Relaxed point defects in SnHgS3 (C2221)

Each is one defect in a periodic cell, named by the atoms that it adds and removes. Nearby atoms may have rearranged, and its site needn't be the most stable one. Unless it was free, the lattice is the bulk crystal's, which may come from another functional.

One Hg vacancy (Hg11S36Sn12), relaxed in r2SCAN:
59
Lattice="0 0 -11.6686 7.8825 8.8948 0 15.765 0 -11.6686" pbc="T T T"
Sn 14.582 0.06 -20.496
Hg 20.047 5.706 -19.84
S 15.809 1.502 -18.973
S 18.213 4.355 -18.896
S 21.324 7.522 -18.879
Hg 11.677 0.001 -17.502
Sn 17.02 5.943 -17.484
S 13.441 1.374 -16.125
S 10.331 4.542 -16.108
S 15.711 4.492 -16.06
S 13.248 7.488 -16.077
S 8.018 1.389 -16.04
S 18.332 7.311 -16.022
Hg 12.164 3.19 -15.165
Sn 14.46 5.99 -14.635
Sn 6.742 2.808 -14.546
Sn 22.464 8.837 -14.509
Hg 20.046 5.947 -14.438
S 15.598 7.609 -13.292
S 15.865 1.499 -13.176
S 13.292 4.415 -13.217
S 18.195 4.635 -13.174
S 5.345 1.488 -13.1
S 8.198 4.084 -13.092
S 10.298 7.33 -13.076
S 21.235 7.523 -13.004
S 10.514 0.709 -12.415
Sn 17.052 6.334 -11.862
Sn 1.224 0.001 -11.668
Hg 3.857 3.12 -11.714
Hg 11.739 5.776 -11.622
Sn 9.169 2.563 -11.474
S 18.397 8.188 -10.921
S 13.353 1.374 -10.332
S 2.415 1.566 -10.26
S 10.313 4.261 -10.162
S 16.08 4.813 -10.244
S 7.982 7.397 -10.16
S 13.227 7.409 -10.235
S 5.41 4.482 -10.119
S 7.716 1.288 -10.044
Hg 12.163 2.95 -8.898
Hg 3.826 0.044 -8.806
Sn 14.624 6.089 -8.79
Sn 6.578 2.907 -8.701
S 13.471 4.513 -7.353
S 5.366 1.408 -7.259
S 10.45 1.586 -7.314
S 7.829 4.404 -7.276
S 10.266 7.395 -7.332
S 15.901 7.507 -7.296
Hg 11.894 6.004 -6.009
Sn 9.138 2.953 -5.852
Sn 1.214 0.001 -5.834
Hg 4.011 2.893 -5.658
S 7.926 7.395 -4.363
S 2.384 1.501 -4.335
S 5.589 4.384 -4.315
Hg 11.709 8.852 -2.861
